Relaxed surfaces of MgBeTe2 (I-42d)

Miller indices refer to the conventional cell with roughly a = 6.1 Å, c = 11.5 Å. A slab's termination, or an adsorbate's site, needn't be the most stable one. Unless it was free, the lattice is the bulk crystal's, which may come from another functional.

A (001) slab (6 Be, 6 Mg and 12 Te atoms), relaxed in r2SCAN+rVV10 with the first 14 atoms held:
24
Lattice="6.1311 0 0 0 6.1311 0 0 0 31.8349" pbc="T T F"
Te 4.598 1.263 11.539
Te 1.533 4.868 11.539
Be 0 0 12.998
Mg 3.066 3.066 12.998
Te 1.263 1.533 14.458
Te 4.868 4.598 14.458
Mg 3.066 0 15.917
Be 0 3.066 15.917
Te 4.598 1.803 17.377
Te 1.533 4.328 17.377
Mg 0 0 18.837
Be 3.066 3.066 18.837
Te 1.803 1.533 20.296
Te 4.328 4.598 20.296
Te 1.907 1.625 8.521
Te 4.224 4.506 8.521
Mg 0 0 9.244
Be 3.066 0 9.949
Mg 0 3.066 9.958
Be 3.066 0 21.759
Mg 0 3.066 21.794
Te 4.416 1.422 23.325
Te 1.715 4.709 23.325
Be 0 0 23.356
